Relaxed crystal structures

Li6FeCr(CO3)2(PO4)2 (Pm), relaxed in r2SCAN+U:
{"group": "Pm", "cell": {"a": 4.942, "b": 6.338, "c": 8.587, "beta": 96.29}, "sites": [["Li", "1a", 0, 0, 0], ["Li", "1b", 0.3895, 0.5, 0.2171], ["Li", "2c", 0.4743, 0.2311, 0.8353], ["Li", "2c", 0.9147, 0.2658, 0.3748], ["Fe", "1a", 0.4002, 0, 0.4373], ["Cr", "1b", -0.0041, 0.5, 0.7735], ["C", "1a", 0.5277, 0, 0.1448], ["C", "1b", 0.866, 0.5, 0.0674], ["P", "1a", 0.9238, 0, 0.6956], ["P", "1b", 0.4544, 0.5, 0.512], ["O", "1a", 0.0177, 0, 0.5332], ["O", "1a", 0.2768, 0, 0.1672], ["O", "1a", 0.6038, 0, 0.0059], ["O", "1a", 0.6084, 0, 0.6799], ["O", "1a", 0.7068, 0, 0.2674], ["O", "1b", 0.1199, 0.5, 0.0564], ["O", "1b", 0.364, 0.5, 0.6767], ["O", "1b", 0.7014, 0.5, 0.9373], ["O", "1b", 0.7661, 0.5, 0.521], ["O", "1b", 0.7712, 0.5, 0.2008], ["O", "2c", 0.037, 0.1876, 0.7989], ["O", "2c", 0.3369, 0.3112, 0.4116]]}

Li2Zn6MnFeO8(CO3)2 (P1), relaxed in r2SCAN+U:
{"group": "P1", "cell": {"a": 3.317, "b": 5.595, "c": 15.741, "alpha": 84.02, "beta": 90.74, "gamma": 91.04}, "sites": [["Fe", "1a", 0.0369, 0.326, 0.0033], ["Mn", "1a", 0.4711, 0.824, 0.0063], ["O", "1a", -0.0127, -0.005, 0.0052], ["O", "1a", 0.5436, 0.4903, 0.0043], ["O", "1a", 0.0321, 0.2896, 0.1344], ["O", "1a", 0.4882, 0.7926, 0.1305], ["Zn", "1a", -0.0041, 0.9437, 0.1726], ["Zn", "1a", 0.5388, 0.4419, 0.1691], ["O", "1a", -0.0051, 0.9045, 0.2995], ["O", "1a", 0.5537, 0.4064, 0.2939], ["Zn", "1a", 0.0457, 0.2364, 0.3337], ["Zn", "1a", 0.4976, 0.7217, 0.3377], ["O", "1a", 0.1806, 0.2261, 0.4565], ["O", "1a", 0.2893, 0.6277, 0.4546], ["C", "1a", 0.2436, 0.4155, 0.4964], ["O", "1a", 0.2545, 0.3943, 0.5772], ["Li", "1a", 0.2371, 0.9045, 0.5313], ["O", "1a", 0.7403, 0.8881, 0.5979], ["C", "1a", 0.7524, 0.8614, 0.6786], ["O", "1a", 0.7055, 0.6485, 0.7191], ["O", "1a", 0.8169, 0.0485, 0.7201], ["Li", "1a", 0.7583, 0.37, 0.6432], ["Zn", "1a", -0.0278, 0.036, 0.8412], ["Zn", "1a", 0.5297, 0.5469, 0.8372], ["O", "1a", 0.0322, 0.3673, 0.871], ["O", "1a", 0.4625, 0.8634, 0.8837]]}

Li2Zn6FeGaO8(CO3)2 (Pc), relaxed in r2SCAN+U:
{"group": "Pn", "cell": {"a": 3.294, "b": 31.538, "c": 5.568, "beta": 90.58}, "sites": [["Fe", "2a", 0.0008, -0.0003, 0.3244], ["O", "2a", 0.0033, -0.0005, 0.9917], ["O", "2a", 0.0045, 0.0642, 0.3273], ["O", "2a", 0.4934, 0.065, 0.8334], ["Zn", "2a", 0.9951, 0.086, 0.9934], ["Zn", "2a", 0.5079, 0.0833, 0.4923], ["O", "2a", 0.9787, 0.1489, 0.9924], ["O", "2a", 0.5285, 0.1452, 0.4902], ["Zn", "2a", 0.0206, 0.1662, 0.3337], ["Zn", "2a", 0.4809, 0.1676, 0.8196], ["O", "2a", 0.1568, 0.2268, 0.3591], ["O", "2a", 0.2743, 0.226, 0.7608], ["C", "2a", 0.2227, 0.2467, 0.5605], ["O", "2a", 0.2308, 0.2868, 0.5621], ["Li", "2a", 0.2157, 0.2644, 0.0595], ["O", "2a", 0.7156, 0.2976, 0.0574], ["C", "2a", 0.7241, 0.3377, 0.0606], ["O", "2a", 0.6683, 0.3587, 0.8617], ["O", "2a", 0.7946, 0.3573, 0.2625], ["Li", "2a", 0.7305, 0.3199, 0.5633], ["Zn", "2a", 0.9368, 0.4176, 0.2896], ["Zn", "2a", 0.4618, 0.4172, 0.8043], ["O", "2a", 0.9625, 0.4356, 0.63], ["O", "2a", 0.4299, 0.4391, 0.1367], ["Ga", "2a", 0.9477, 0.4987, 0.6296], ["O", "2a", 0.9499, 0.5014, 0.2928]]}

Li2Mg6FeGaO8(CO3)2 (Pc), relaxed in r2SCAN+U:
{"group": "Pn", "cell": {"a": 3.255, "b": 31.07, "c": 5.672, "beta": 90.24}, "sites": [["Fe", "2a", 1.199, 0.9972, 0.3446], ["O", "2a", 1.1908, 0.0105, 0.0142], ["O", "2a", 0.2961, 0.0618, 0.3895], ["O", "2a", 0.5862, 0.065, 0.7536], ["C", "2a", 0.4381, 0.0837, 0.568], ["O", "2a", 0.4301, 0.1243, 0.5586], ["Li", "2a", 0.4182, 0.0994, 0.0721], ["O", "2a", 0.9243, 0.1343, 0.0504], ["C", "2a", 0.9267, 0.1748, 0.0762], ["O", "2a", 0.9314, 0.1999, 0.8884], ["O", "2a", 0.9234, 0.1924, 0.2814], ["Li", "2a", 0.9299, 0.1574, 0.5821], ["Mg", "2a", 0.928, 0.2565, 0.2899], ["Mg", "2a", 0.4276, 0.249, 0.8072], ["O", "2a", 0.9267, 0.2716, 0.6254], ["O", "2a", 0.427, 0.2746, 0.1259], ["Mg", "2a", 0.9271, 0.335, 0.6288], ["Mg", "2a", 0.4271, 0.3373, 0.125], ["O", "2a", 0.9282, 0.3561, 0.2961], ["O", "2a", 0.4281, 0.3563, 0.7925], ["Mg", "2a", 0.9279, 0.4193, 0.2954], ["Mg", "2a", 0.4279, 0.4193, 0.7929], ["O", "2a", 0.9267, 0.4375, 0.6269], ["O", "2a", 0.4267, 0.4369, 0.1262], ["Ga", "2a", 0.9274, 0.5002, 0.6271], ["O", "2a", 0.9285, 0.4998, 0.2946]]}

Li2Zn6FeAlO8(CO3)2 (Pc), relaxed in r2SCAN+U:
{"group": "Pn", "cell": {"a": 3.235, "b": 31.63, "c": 5.544, "beta": 90.42}, "sites": [["Fe", "2a", 0.9863, 0.9971, 0.3435], ["O", "2a", 0.9791, 0.0102, 0.011], ["O", "2a", 0.0859, 0.0611, 0.3864], ["O", "2a", 0.3837, 0.0646, 0.7571], ["C", "2a", 0.2352, 0.0829, 0.5663], ["O", "2a", 0.2345, 0.1227, 0.553], ["Li", "2a", 0.2122, 0.0995, 0.0754], ["O", "2a", 0.7161, 0.1341, 0.062], ["C", "2a", 0.7253, 0.174, 0.0639], ["O", "2a", 0.6776, 0.1947, 0.8624], ["O", "2a", 0.7883, 0.1939, 0.2661], ["Li", "2a", 0.7344, 0.1563, 0.5642], ["Zn", "2a", 0.9269, 0.2544, 0.29], ["Zn", "2a", 0.4682, 0.2529, 0.8039], ["O", "2a", 0.9709, 0.2723, 0.6293], ["O", "2a", 0.4199, 0.2761, 0.1312], ["Zn", "2a", 0.9556, 0.335, 0.6287], ["Zn", "2a", 0.4397, 0.3378, 0.1295], ["O", "2a", 0.9423, 0.3576, 0.297], ["O", "2a", 0.4569, 0.3567, 0.7912], ["Zn", "2a", 0.9479, 0.4197, 0.2956], ["Zn", "2a", 0.4508, 0.419, 0.7931], ["O", "2a", 0.9483, 0.4405, 0.6309], ["O", "2a", 0.4459, 0.4402, 0.1284], ["Al", "2a", 0.9486, 0.5001, 0.6283], ["O", "2a", 0.9501, 0.4998, 0.2937]]}
